Relaxed point defects in LiNb3O8 (P21/c)

Each is one defect in a periodic cell, named by the atoms that it adds and removes. Nearby atoms may have rearranged, and its site needn't be the most stable one. Unless it was free, the lattice is the bulk crystal's, which may come from another functional.

Ru in place of one Nb atom (Li8Nb23O64Ru, charge -2, atomic moments summing to 1 μB), loosely relaxed in r2SCAN:
96
Lattice="7.4916 -5.0249 0.0025 7.4916 5.0249 0.0025 2.9267 0 14.6363" pbc="T T T"
O 2.445 -0.481 0.585
O 9.941 -0.492 0.581
O 6.172 -2.144 0.671
O 6.176 2.886 0.676
Nb 5.297 1.249 1.097
Nb 12.685 1.292 1.118
Li 8.894 -3.776 1.214
Li 8.986 1.246 1.247
O 7.104 0.341 1.419
O 14.574 0.347 1.443
O 3.573 2.112 1.422
O 11.042 2.127 1.455
O 8.569 -2.062 2.253
O 4.745 -0.386 2.258
O 12.225 -0.396 2.272
O 8.56 2.958 2.267
Nb 6.892 -1.294 2.398
Nb 6.891 3.766 2.409
Nb 10.541 -1.345 2.484
Nb 2.955 -1.138 2.522
O 5.836 -2.927 3.124
O 9.568 0.357 3.138
O 5.852 2.091 3.136
O 2.117 0.35 3.222
O 10.571 -2.161 4.127
O 6.869 -0.425 4.155
O 14.342 -0.433 4.19
O 10.61 2.877 4.163
Nb 9.7 1.231 4.795
Nb 5.792 1.214 4.932
Nb 13.349 1.266 4.939
Ru 9.749 -3.751 4.995
O 7.918 -2.917 5.038
O 4.106 0.467 5.05
O 11.639 0.479 5.022
O 7.998 2.116 5.048
O 5.613 -2.147 5.888
O 9.183 -0.377 5.876
O 5.602 2.84 5.873
O 9.091 4.668 5.902
Li 3.737 -1.255 6.081
Li 11.276 -1.267 6.078
Nb 7.523 -1.304 6.187
Nb 7.478 3.789 6.194
O 6.553 0.336 6.595
O 13.98 0.354 6.65
O 10.253 2.032 6.733
O 10.198 -2.984 6.79
O 7.681 -2.016 7.92
O 7.676 3.009 7.927
O 3.888 -0.384 8.007
O 11.383 -0.388 8.007
Nb 10.502 -3.755 8.417
Nb 10.488 1.244 8.379
Li 6.683 1.26 8.41
Li 14.166 1.273 8.458
O 8.781 -4.63 8.811
O 12.313 -2.864 8.768
O 8.775 0.392 8.767
O 12.303 2.145 8.761
O 9.949 -2.116 9.62
O 6.284 -0.454 9.591
O 13.775 -0.444 9.605
O 9.948 2.884 9.597
Nb 4.62 -1.242 9.708
Nb 12.115 -1.233 9.737
Nb 8.261 3.796 9.732
Nb 8.255 -1.217 9.777
O 7.308 -2.856 10.507
O 3.575 0.388 10.478
O 11.057 0.397 10.469
O 7.3 2.161 10.507
O 12.062 -2.122 11.493
O 15.799 -0.359 11.46
O 8.32 -0.343 11.457
O 12.057 2.911 11.491
Nb 11.006 -3.763 12.24
Nb 7.361 1.306 12.19
Nb 11.004 1.279 12.227
Nb 14.869 1.257 12.183
O 9.343 -2.972 12.36
O 5.684 0.378 12.367
O 13.164 0.381 12.357
O 9.339 2.062 12.36
O 6.847 -2.126 13.18
O 14.336 -2.119 13.192
O 3.328 -0.367 13.199
O 10.81 -0.358 13.191
Li 8.944 -1.244 13.485
Li 8.95 3.803 13.5
Nb 5.151 -1.278 13.56
Nb 12.615 -1.259 13.568
O 11.731 -2.898 13.957
O 7.97 0.494 14.035
O 15.439 0.507 14.04
O 11.734 2.124 13.953

Ru in place of one Nb atom (Li8Nb23O64Ru, charge +2, atomic moments summing to 0.9 μB), loosely relaxed in r2SCAN:
96
Lattice="7.4916 -5.0249 0.0025 7.4916 5.0249 0.0025 2.9267 0 14.6363" pbc="T T T"
O 2.442 -0.476 0.589
O 9.936 -0.499 0.629
O 6.176 -2.131 0.725
O 6.187 2.9 0.67
Nb 5.303 1.256 1.052
Nb 12.748 1.25 1.068
Li 8.927 -3.766 1.157
Li 8.954 1.227 1.173
O 7.088 0.362 1.483
O 14.576 0.38 1.455
O 3.58 2.115 1.457
O 11.057 2.146 1.482
O 8.578 -2.059 2.318
O 4.734 -0.363 2.285
O 12.22 -0.37 2.285
O 8.561 2.96 2.289
Nb 6.909 -1.291 2.417
Nb 3.041 -1.223 2.361
Nb 6.906 3.755 2.359
Nb 10.565 -1.343 2.483
O 5.826 2.138 3.147
O 5.852 -2.902 3.21
O 9.592 0.331 3.214
O 2.083 0.36 3.188
O 10.572 2.913 4.14
O 10.615 -2.159 4.189
O 6.825 -0.415 4.231
O 14.339 -0.429 4.19
Nb 9.727 1.349 4.775
Nb 9.646 -3.824 4.893
Nb 13.344 1.138 4.886
Nb 5.795 1.265 4.856
O 7.965 -2.928 5.118
O 4.146 0.458 5.068
O 11.623 0.465 5.075
O 7.947 2.037 5.116
O 8.902 -0.51 5.801
O 5.724 -2.118 5.887
O 5.64 2.822 5.935
O 9.144 4.605 5.884
Li 11.341 -1.343 6.188
Li 3.702 -1.239 6.18
Ru 7.344 -1.226 6.153
Nb 7.438 3.744 6.298
O 10.248 -2.997 6.738
O 6.538 0.296 6.7
O 14.023 0.364 6.659
O 10.225 1.936 6.705
O 7.65 -1.955 7.735
O 7.694 2.978 7.945
O 3.899 -0.387 8.001
O 11.385 -0.401 8.007
Nb 10.496 -3.768 8.407
Nb 10.496 1.223 8.411
Li 14.154 1.24 8.53
Li 6.701 1.288 8.594
O 8.771 0.361 8.744
O 12.3 2.152 8.726
O 8.772 -4.649 8.76
O 12.298 -2.878 8.769
O 9.911 -2.145 9.583
O 6.325 -0.493 9.565
O 13.803 -0.481 9.618
O 9.956 2.875 9.602
Nb 4.632 -1.249 9.708
Nb 12.129 -1.247 9.739
Nb 8.3 3.831 9.816
Nb 8.275 -1.161 9.853
O 7.285 -2.866 10.421
O 3.576 0.381 10.458
O 11.058 0.39 10.455
O 7.305 2.156 10.483
O 12.058 -2.12 11.496
O 8.376 -0.344 11.5
O 15.841 -0.344 11.499
O 12.074 2.906 11.487
Nb 14.833 1.326 12.129
Nb 10.996 -3.74 12.211
Nb 10.999 1.277 12.214
Nb 7.344 1.363 12.19
O 9.321 -2.972 12.335
O 5.707 0.372 12.339
O 13.183 0.374 12.357
O 9.334 2.059 12.356
O 6.852 -2.123 13.171
O 14.342 -2.112 13.212
O 3.343 -0.348 13.192
O 10.822 -0.343 13.212
Li 8.961 -1.237 13.446
Li 8.962 3.827 13.418
Nb 5.126 -1.263 13.517
Nb 12.602 -1.24 13.586
O 11.731 -2.887 13.945
O 11.742 2.137 13.938
O 7.968 0.48 14.043
O 15.434 0.518 14.042

Ru in place of one Nb atom (Li8Nb23O64Ru, atomic moments summing to 2.8 μB), loosely relaxed in r2SCAN:
96
Lattice="7.4916 -5.0249 0.0025 7.4916 5.0249 0.0025 2.9267 0 14.6363" pbc="T T T"
O 2.459 -0.495 0.604
O 9.953 -0.508 0.602
O 6.186 -2.143 0.703
O 6.173 2.88 0.697
Nb 5.279 1.243 1.071
Nb 12.763 1.242 1.074
Li 8.954 -3.804 1.182
Li 8.957 1.22 1.179
O 14.575 0.347 1.449
O 7.087 0.345 1.47
O 3.569 2.115 1.454
O 11.065 2.128 1.454
O 8.573 -2.068 2.302
O 4.735 -0.385 2.295
O 12.223 -0.384 2.287
O 8.575 2.97 2.288
Nb 6.901 -1.299 2.41
Nb 6.905 3.741 2.414
Nb 3.06 -1.319 2.498
Nb 10.553 -1.316 2.475
O 5.853 -2.913 3.179
O 2.08 0.35 3.181
O 9.584 0.338 3.175
O 5.854 2.106 3.162
O 10.62 -2.158 4.166
O 6.868 -0.436 4.23
O 14.338 -0.393 4.188
O 10.604 2.853 4.163
Nb 9.641 -3.811 4.864
Nb 5.795 1.246 4.928
Nb 9.623 1.153 4.887
Nb 13.285 1.213 4.932
O 4.125 0.458 5.047
O 7.97 2.135 5.047
O 7.975 -2.895 5.109
O 11.607 0.448 5.071
O 5.623 -2.166 5.923
O 9.063 -0.38 5.895
O 5.618 2.852 5.914
O 9.149 4.639 5.889
Li 3.725 -1.263 6.142
Ru 7.335 -1.237 6.102
Li 11.269 -1.307 6.183
Nb 7.446 3.765 6.255
O 6.539 0.367 6.641
O 14.02 0.366 6.647
O 10.266 -3.002 6.724
O 10.249 2.03 6.724
O 7.664 -1.912 7.798
O 7.677 3.005 7.922
O 3.885 -0.384 8.002
O 11.388 -0.376 8.004
Nb 10.503 -3.769 8.39
Nb 10.512 1.268 8.392
Li 6.677 1.287 8.498
Li 14.145 1.289 8.465
O 8.77 -4.628 8.759
O 12.298 -2.865 8.755
O 8.786 0.428 8.761
O 12.303 2.164 8.756
O 9.926 -2.129 9.574
O 13.788 -0.456 9.599
O 6.277 -0.442 9.577
O 9.944 2.902 9.6
Nb 4.62 -1.231 9.736
Nb 8.251 -1.191 9.679
Nb 12.118 -1.232 9.732
Nb 8.279 3.846 9.796
O 7.288 -2.862 10.433
O 3.563 0.399 10.465
O 11.068 0.397 10.464
O 7.289 2.177 10.481
O 8.316 -0.347 11.403
O 12.059 -2.118 11.488
O 15.828 -0.338 11.483
O 12.067 2.906 11.493
Nb 7.372 1.276 12.132
Nb 14.844 1.353 12.137
Nb 11.004 -3.743 12.232
Nb 11.011 1.267 12.231
O 9.34 2.043 12.35
O 9.327 -2.968 12.351
O 5.688 0.377 12.356
O 13.195 0.378 12.359
O 6.852 -2.112 13.174
O 14.357 -2.142 13.19
O 3.331 -0.352 13.201
O 10.837 -0.359 13.201
Li 8.91 3.784 13.418
Li 8.996 -1.239 13.456
Nb 5.124 -1.253 13.574
Nb 12.663 -1.267 13.558
O 11.739 -2.892 13.947
O 7.978 0.482 14.036
O 15.44 0.505 14.041
O 11.744 2.128 13.959

Ru in place of one Nb atom (Li16Nb47O128Ru, charge +1, atomic moments summing to 1.9 μB), relaxed in r2SCAN:
192
Lattice="7.4916 -10.0498 0.0025 7.4916 10.0498 0.0025 2.9267 0 14.6363" pbc="T T T"
O 9.952 -5.537 0.609
O 2.445 -0.474 0.63
O 9.956 -0.491 0.6
O 9.96 4.533 0.602
O 6.176 -7.16 0.681
O 6.157 -2.132 0.692
O 6.156 2.883 0.69
O 6.169 7.898 0.68
Nb 5.335 -3.802 1.061
Nb 5.269 1.249 1.068
Li 1.444 1.264 1.127
Nb 12.776 1.253 1.06
Nb 5.269 6.262 1.073
Li 8.964 -3.799 1.182
Li 8.946 1.225 1.183
Li 8.938 6.245 1.19
O 7.101 -4.674 1.431
O 7.068 0.352 1.441
O 14.582 0.355 1.432
O 7.075 5.371 1.44
O 3.579 -2.923 1.475
O 11.049 -2.903 1.454
O 3.542 2.105 1.462
O 11.065 2.125 1.457
O 8.563 -7.088 2.277
O 4.742 -5.42 2.281
O 8.569 -2.046 2.281
O 4.707 -0.375 2.302
O 12.228 -0.39 2.275
O 8.572 2.978 2.283
O 4.723 4.623 2.284
O 8.583 8.049 2.301
Nb 6.894 -6.319 2.418
Nb 6.898 -1.274 2.42
Nb 14.369 -1.281 2.394
Nb 6.893 3.742 2.416
Nb 10.538 -6.356 2.479
Nb 3.075 -1.384 2.451
Nb 10.548 -1.316 2.471
Nb 10.551 3.707 2.474
O 9.574 -4.679 3.16
O 5.85 -2.917 3.154
O 13.334 -2.917 3.151
O 9.571 0.352 3.162
O 5.831 2.113 3.16
O 13.366 2.102 3.156
O 9.586 5.383 3.164
O 2.13 0.456 3.291
O 6.871 -5.436 4.18
O 10.609 -2.161 4.159
O 3.109 -2.145 4.178
O 6.83 -0.399 4.179
O 14.344 -0.416 4.167
O 3.07 2.817 4.157
O 10.612 2.862 4.162
O 6.843 4.622 4.176
Nb 9.641 -3.828 4.84
Nb 9.624 1.201 4.846
Nb 5.812 -3.787 4.907
Ru 2.217 1.202 4.911
Nb 5.78 1.236 4.915
Nb 13.29 1.183 4.901
Nb 9.648 6.207 4.86
Nb 5.797 6.257 4.91
O 11.614 -4.567 5.039
O 7.961 -2.904 5.047
O 11.608 0.452 5.041
O 7.944 2.116 5.041
O 7.971 7.14 5.043
O 8.074 -8.031 5.06
O 4.077 0.467 5.06
O 11.628 5.492 5.054
O 1.633 -0.339 5.84
O 9.155 -5.426 5.856
O 5.613 -2.171 5.894
O 13.113 -2.156 5.891
O 9.125 -0.382 5.87
O 13.175 2.839 5.854
O 5.596 2.861 5.887
O 9.125 4.632 5.872
Li 11.221 -6.296 6.137
Li 3.751 -1.303 6.12
Li 11.234 -1.291 6.142
Li 11.267 3.724 6.136
Nb 14.921 -1.278 6.242
Nb 7.43 -6.265 6.256
Nb 7.416 -1.26 6.255
Nb 7.407 3.763 6.254
O 6.508 0.371 6.633
O 14.038 0.37 6.629
O 6.518 5.396 6.64
O 10.227 -8.049 6.667
O 6.544 -4.656 6.659
O 10.231 -3.005 6.717
O 10.234 2.021 6.715
O 10.23 7.056 6.728
O 7.702 -7.059 7.903
O 7.672 -2.021 7.918
O 7.667 2.998 7.913
O 7.694 8.027 7.907
O 11.376 -5.4 7.997
O 3.888 -0.372 7.996
O 11.379 -0.372 8.003
O 11.384 4.656 8.004
Nb 10.491 -3.762 8.384
Nb 3 1.25 8.379
Nb 10.491 1.263 8.385
Nb 10.492 6.286 8.392
Li 6.671 -3.734 8.52
Li 6.661 1.285 8.503
Li 14.164 1.287 8.501
Li 6.669 6.313 8.504
O 4.791 2.161 8.731
O 12.291 2.164 8.746
O 8.773 -4.635 8.767
O 4.803 -2.861 8.753
O 12.29 -2.863 8.75
O 8.771 0.392 8.766
O 16.273 0.386 8.763
O 8.775 5.413 8.77
O 9.941 -7.154 9.586
O 6.299 -5.5 9.586
O 9.937 -2.124 9.596
O 6.291 -0.463 9.596
O 13.788 -0.469 9.589
O 9.939 2.902 9.594
O 6.289 4.555 9.591
O 9.947 7.929 9.602
Nb 12.104 -6.26 9.724
Nb 4.619 -1.24 9.737
Nb 12.109 -1.234 9.728
Nb 12.11 3.789 9.731
Nb 8.274 -6.212 9.795
Nb 8.271 -1.183 9.791
Nb 15.761 -1.195 9.799
Nb 8.267 3.835 9.793
O 3.56 0.405 10.446
O 11.056 -4.629 10.462
O 7.288 -2.86 10.478
O 14.79 -2.866 10.476
O 11.056 0.4 10.464
O 7.289 2.159 10.476
O 14.786 2.159 10.473
O 11.063 5.429 10.47
O 8.333 -5.371 11.477
O 4.577 -2.106 11.498
O 12.063 -2.115 11.489
O 8.33 -0.352 11.48
O 15.83 -0.35 11.477
O 4.573 2.907 11.481
O 12.062 2.912 11.49
O 8.33 4.67 11.478
Nb 7.356 -3.691 12.162
Nb 11.009 -3.745 12.221
Nb 3.516 1.279 12.214
Nb 7.355 1.322 12.16
Nb 11.008 1.277 12.225
Nb 14.846 1.326 12.159
Nb 7.359 6.348 12.164
Nb 11.016 6.303 12.232
O 9.334 -8.002 12.352
O 13.179 -4.637 12.361
O 9.332 -2.976 12.363
O 5.683 0.388 12.361
O 13.179 0.387 12.359
O 9.33 2.043 12.363
O 13.18 5.418 12.366
O 9.335 7.065 12.364
O 10.828 -5.375 13.2
O 6.847 -2.122 13.201
O 14.345 -2.124 13.186
O 10.827 -0.352 13.205
O 3.336 -0.348 13.2
O 6.85 2.898 13.189
O 14.348 2.9 13.188
O 10.829 4.676 13.21
Li 8.962 -6.255 13.441
Li 8.958 -1.223 13.452
Li 16.451 -1.23 13.45
Li 8.958 3.796 13.452
Nb 12.627 -6.273 13.565
Nb 12.625 -1.252 13.569
Nb 5.134 -1.238 13.585
Nb 12.628 3.772 13.571
O 11.732 -7.907 13.942
O 7.961 -4.541 14.039
O 11.737 -2.888 13.952
O 7.941 0.484 14.044
O 15.449 0.487 14.038
O 11.737 2.139 13.953
O 7.943 5.506 14.043
O 11.739 7.175 13.964

Cr in place of one Nb atom (CrLi8Nb23O64, charge +1), loosely relaxed in r2SCAN:
96
Lattice="7.4916 -5.0249 0.0025 7.4916 5.0249 0.0025 2.9267 0 14.6363" pbc="T T T"
O 2.448 -0.488 0.603
O 9.936 -0.49 0.614
O 6.152 -2.124 0.697
O 6.17 2.901 0.685
Nb 5.317 1.251 1.06
Nb 12.729 1.27 1.07
Li 8.939 -3.783 1.175
Li 8.944 1.237 1.195
O 7.077 0.347 1.449
O 14.564 0.381 1.435
O 3.571 2.111 1.449
O 11.032 2.144 1.467
O 8.583 -2.062 2.299
O 4.709 -0.369 2.286
O 12.21 -0.372 2.275
O 8.545 2.99 2.289
Nb 6.902 -1.306 2.425
Nb 6.89 3.794 2.402
Nb 10.566 -1.361 2.478
Nb 3.033 -1.262 2.457
O 5.819 2.137 3.148
O 5.842 -2.911 3.171
O 9.583 0.328 3.193
O 2.068 0.37 3.188
O 10.627 -2.151 4.188
O 6.836 -0.397 4.154
O 14.337 -0.386 4.196
O 10.553 2.853 4.159
Nb 5.804 1.209 4.834
Nb 9.672 1.217 4.827
Nb 9.604 -3.797 4.891
Nb 13.323 1.251 4.948
O 4.132 0.461 5.037
O 7.965 -2.838 5.106
O 11.622 0.486 5.096
O 7.961 2.066 5.082
O 8.898 -0.486 5.837
O 5.747 -2.1 5.884
O 5.653 2.782 5.929
O 9.133 4.633 5.877
Li 3.751 -1.261 6.143
Li 11.352 -1.354 6.162
Cr 7.403 -1.218 6.238
Nb 7.421 3.743 6.264
O 6.572 0.186 6.628
O 10.261 -3.006 6.731
O 14.02 0.358 6.66
O 10.215 1.965 6.728
O 7.691 -1.929 7.667
O 7.688 2.992 7.93
O 3.9 -0.392 8
O 11.382 -0.398 8.003
Nb 10.502 -3.773 8.398
Nb 10.49 1.231 8.406
Li 14.142 1.235 8.508
Li 6.713 1.29 8.574
O 12.302 2.146 8.732
O 8.777 -4.637 8.759
O 12.305 -2.879 8.763
O 8.767 0.374 8.763
O 6.34 -0.503 9.541
O 9.918 -2.14 9.574
O 13.796 -0.473 9.608
O 9.957 2.884 9.601
Nb 4.64 -1.252 9.701
Nb 12.123 -1.243 9.73
Nb 8.293 3.828 9.796
Nb 8.285 -1.156 9.864
O 7.295 -2.858 10.418
O 3.59 0.383 10.455
O 11.057 0.389 10.462
O 7.313 2.153 10.479
O 12.057 -2.12 11.488
O 8.383 -0.347 11.511
O 15.834 -0.342 11.479
O 12.074 2.907 11.474
Nb 14.835 1.327 12.134
Nb 11.002 -3.743 12.208
Nb 11.004 1.296 12.213
Nb 7.344 1.375 12.202
O 9.328 -2.972 12.326
O 5.711 0.376 12.345
O 13.181 0.381 12.349
O 9.336 2.071 12.358
O 6.852 -2.119 13.162
O 14.337 -2.097 13.198
O 3.347 -0.348 13.191
O 10.819 -0.335 13.205
Li 8.955 -1.228 13.462
Li 8.962 3.832 13.451
Nb 5.136 -1.248 13.555
Nb 12.587 -1.231 13.584
O 11.732 -2.886 13.945
O 11.744 2.14 13.938
O 7.961 0.495 14.033
O 15.43 0.523 14.03

Cr in place of one Nb atom (CrLi8Nb23O64, charge -3, atomic moments summing to 1.8 μB), loosely relaxed in r2SCAN:
96
Lattice="7.4916 -5.0249 0.0025 7.4916 5.0249 0.0025 2.9267 0 14.6363" pbc="T T T"
O 2.439 -0.48 0.607
O 9.949 -0.499 0.594
O 6.162 -2.147 0.683
O 6.175 2.889 0.677
Nb 5.296 1.255 1.098
Nb 12.668 1.285 1.139
Li 8.875 -3.772 1.184
Li 9.008 1.247 1.246
O 7.108 0.342 1.418
O 3.574 2.105 1.433
O 14.564 0.343 1.454
O 11.034 2.141 1.467
O 8.569 -2.068 2.253
O 4.75 -0.385 2.269
O 12.208 -0.408 2.289
O 8.564 2.963 2.285
Nb 6.889 -1.292 2.393
Nb 6.89 3.758 2.415
Nb 10.527 -1.368 2.522
Nb 2.955 -1.11 2.54
O 5.845 -2.931 3.134
O 5.856 2.09 3.134
O 9.584 0.341 3.161
O 2.106 0.374 3.244
O 6.861 -0.42 4.146
O 10.618 2.876 4.149
O 10.573 -2.188 4.161
O 14.347 -0.429 4.192
Nb 9.699 1.237 4.822
Nb 5.775 1.218 4.95
Nb 13.358 1.268 4.949
Cr 9.75 -3.775 4.979
O 4.094 0.481 5.046
O 11.654 0.481 5.032
O 8.003 2.131 5.039
O 7.954 -2.915 5.059
O 5.603 -2.139 5.88
O 9.183 -0.37 5.871
O 5.613 2.855 5.867
O 9.124 4.678 5.88
Li 11.265 -1.277 6.079
Li 3.72 -1.234 6.074
Nb 7.524 -1.323 6.16
Nb 7.51 3.809 6.19
O 6.553 0.342 6.584
O 10.2 -2.987 6.728
O 13.995 0.359 6.656
O 10.252 2.038 6.725
O 7.674 -2.014 7.892
O 7.681 3.014 7.901
O 3.887 -0.38 7.999
O 11.386 -0.387 7.998
Nb 10.477 -3.761 8.369
Nb 10.487 1.247 8.388
Li 6.686 1.257 8.399
Li 14.166 1.277 8.478
O 12.302 -2.874 8.745
O 8.777 -4.621 8.786
O 8.787 0.415 8.765
O 12.311 2.155 8.768
O 9.951 -2.132 9.581
O 13.771 -0.456 9.593
O 6.281 -0.445 9.577
O 9.949 2.901 9.587
Nb 4.616 -1.234 9.718
Nb 12.102 -1.247 9.725
Nb 8.25 3.793 9.747
Nb 8.246 -1.231 9.752
O 7.318 -2.844 10.531
O 3.568 0.393 10.471
O 11.06 0.394 10.464
O 7.31 2.162 10.494
O 12.056 -2.124 11.484
O 8.309 -0.353 11.461
O 15.809 -0.36 11.457
O 12.053 2.915 11.493
Nb 11.014 -3.768 12.245
Nb 7.39 1.274 12.169
Nb 11.014 1.266 12.241
Nb 14.875 1.252 12.197
O 9.346 -2.975 12.367
O 5.669 0.377 12.382
O 13.149 0.38 12.364
O 9.35 2.061 12.363
O 6.836 -2.126 13.198
O 14.33 -2.12 13.194
O 3.311 -0.369 13.205
O 10.804 -0.368 13.196
Li 8.941 -1.256 13.476
Li 8.939 3.793 13.486
Nb 5.152 -1.267 13.559
Nb 12.639 -1.262 13.571
O 11.723 -2.895 13.964
O 7.974 0.491 14.045
O 11.725 2.125 13.959
O 15.443 0.508 14.062

Cr in place of one Nb atom (CrLi8Nb23O64, charge -2, atomic moments summing to 2.7 μB), loosely relaxed in r2SCAN:
96
Lattice="7.4916 -5.0249 0.0025 7.4916 5.0249 0.0025 2.9267 0 14.6363" pbc="T T T"
O 2.438 -0.484 0.609
O 9.949 -0.501 0.591
O 6.163 -2.158 0.686
O 6.172 2.878 0.682
Nb 5.3 1.24 1.102
Nb 12.666 1.279 1.131
Li 8.88 -3.789 1.21
Li 9.006 1.235 1.256
O 7.102 0.33 1.419
O 3.568 2.096 1.43
O 14.554 0.332 1.454
O 11.033 2.138 1.465
O 8.572 -2.068 2.256
O 4.743 -0.393 2.269
O 12.198 -0.411 2.289
O 8.568 2.961 2.29
Nb 6.888 -1.302 2.405
Nb 6.888 3.748 2.421
Nb 10.535 -1.393 2.525
Nb 2.961 -1.136 2.576
O 5.842 -2.936 3.138
O 5.853 2.083 3.137
O 9.573 0.33 3.155
O 2.106 0.363 3.246
O 10.578 -2.196 4.17
O 6.864 -0.429 4.154
O 14.343 -0.435 4.197
O 10.626 2.865 4.174
Nb 9.683 1.201 4.815
Nb 13.353 1.254 4.946
Cr 9.746 -3.784 4.978
O 11.646 0.477 5.033
Nb 5.773 1.21 4.953
O 8.01 2.123 5.045
O 7.957 -2.919 5.068
O 4.092 0.474 5.05
O 5.612 -2.151 5.893
O 9.181 -0.377 5.887
O 5.618 2.844 5.876
O 9.12 4.672 5.887
Li 11.259 -1.297 6.072
Li 3.689 -1.239 6.067
Nb 7.509 -1.338 6.172
Nb 7.507 3.801 6.199
O 6.554 0.333 6.59
O 10.198 -2.997 6.732
O 13.991 0.35 6.66
O 10.254 2.033 6.736
O 7.671 -2.015 7.921
O 7.681 3.01 7.919
O 3.88 -0.389 8.004
O 11.379 -0.391 8.003
Nb 10.482 -3.766 8.366
Nb 10.496 1.248 8.379
Li 6.681 1.266 8.398
Li 14.167 1.276 8.472
O 12.292 -2.878 8.747
O 8.773 -4.634 8.792
O 8.779 0.391 8.773
O 12.299 2.147 8.767
O 9.939 -2.135 9.593
O 6.28 -0.455 9.594
O 13.769 -0.465 9.602
O 9.943 2.884 9.602
Nb 4.614 -1.237 9.722
Nb 12.106 -1.25 9.726
Nb 8.255 -1.215 9.765
Nb 8.259 3.799 9.75
O 7.303 -2.862 10.505
O 3.566 0.386 10.475
O 11.059 0.385 10.472
O 7.299 2.154 10.5
O 12.056 -2.132 11.485
O 8.317 -0.353 11.458
O 15.799 -0.359 11.462
O 12.056 2.905 11.492
Nb 11.006 -3.761 12.236
Nb 7.362 1.298 12.186
Nb 11.008 1.272 12.229
Nb 14.859 1.279 12.191
O 9.34 -2.976 12.362
O 5.684 0.372 12.375
O 13.168 0.376 12.363
O 9.34 2.052 12.36
O 6.842 -2.124 13.186
O 14.338 -2.127 13.189
O 3.329 -0.368 13.205
O 10.816 -0.363 13.198
Li 8.945 -1.245 13.492
Li 8.94 3.804 13.498
Nb 5.139 -1.27 13.587
Nb 12.622 -1.26 13.582
O 11.731 -2.901 13.958
O 7.969 0.489 14.039
O 15.431 0.506 14.048
O 11.734 2.122 13.96

Cr in place of one Nb atom (CrLi8Nb23O64, atomic moments summing to 0.9 μB), loosely relaxed in r2SCAN:
96
Lattice="7.4916 -5.0249 0.0025 7.4916 5.0249 0.0025 2.9267 0 14.6363" pbc="T T T"
O 2.458 -0.487 0.595
O 9.94 -0.487 0.602
O 6.164 -2.141 0.682
O 6.169 2.894 0.701
Nb 5.289 1.25 1.099
Nb 12.761 1.254 1.07
Li 8.936 -3.804 1.199
Li 8.96 1.238 1.22
O 7.086 0.342 1.424
O 14.558 0.348 1.446
O 3.569 2.128 1.458
O 11.053 2.133 1.454
O 8.583 -2.069 2.291
O 4.721 -0.382 2.287
O 12.211 -0.377 2.286
O 8.571 2.991 2.288
Nb 6.906 -1.286 2.415
Nb 6.89 3.741 2.431
Nb 3.055 -1.328 2.522
Nb 10.549 -1.321 2.491
O 5.848 -2.913 3.162
O 9.583 0.35 3.166
O 2.069 0.365 3.185
O 5.861 2.106 3.164
O 6.851 -0.412 4.136
O 10.63 -2.135 4.189
O 14.335 -0.366 4.194
O 10.606 2.857 4.177
Nb 9.619 -3.789 4.859
Nb 9.603 1.103 4.906
Nb 5.825 1.171 4.935
Nb 13.296 1.258 4.931
O 4.109 0.482 5.042
O 7.992 2.154 5.036
O 7.973 -2.813 5.111
O 11.608 0.485 5.091
O 5.699 -2.1 5.89
O 8.949 -0.408 5.851
O 5.649 2.815 5.915
O 9.132 4.67 5.89
Li 3.755 -1.259 6.115
Li 11.338 -1.341 6.148
Cr 7.369 -1.328 6.234
Nb 7.432 3.765 6.243
O 6.574 0.246 6.569
O 14.011 0.377 6.644
O 10.257 -2.993 6.736
O 10.23 2.011 6.737
O 7.671 -1.948 7.696
O 7.68 3.003 7.917
O 3.888 -0.395 7.998
O 11.378 -0.392 7.997
Nb 10.491 -3.774 8.388
Nb 10.488 1.241 8.393
Li 14.133 1.226 8.501
Li 6.719 1.255 8.466
O 12.302 2.143 8.739
O 8.768 -4.637 8.76
O 12.298 -2.879 8.757
O 8.766 0.382 8.763
O 6.329 -0.497 9.544
O 9.91 -2.135 9.568
O 13.783 -0.474 9.603
O 9.952 2.887 9.598
Nb 4.632 -1.249 9.7
Nb 12.112 -1.247 9.724
Nb 8.278 3.818 9.786
Nb 8.274 -1.153 9.851
O 7.299 -2.858 10.426
O 3.586 0.386 10.456
O 11.056 0.389 10.464
O 7.313 2.149 10.484
O 12.054 -2.121 11.483
O 8.375 -0.347 11.502
O 15.826 -0.344 11.465
O 12.068 2.906 11.466
Nb 14.84 1.326 12.143
Nb 11.006 -3.749 12.214
Nb 11.009 1.299 12.216
Nb 7.348 1.368 12.209
O 9.334 -2.974 12.328
O 13.181 0.383 12.349
O 5.709 0.38 12.351
O 9.34 2.072 12.359
O 6.858 -2.118 13.159
O 14.334 -2.093 13.19
O 3.344 -0.352 13.193
O 10.817 -0.341 13.197
Li 8.945 -1.224 13.474
Li 8.967 3.823 13.477
Nb 5.142 -1.244 13.578
Nb 12.585 -1.233 13.579
O 11.735 -2.89 13.947
O 11.747 2.135 13.942
O 7.961 0.512 14.044
O 15.441 0.511 14.022
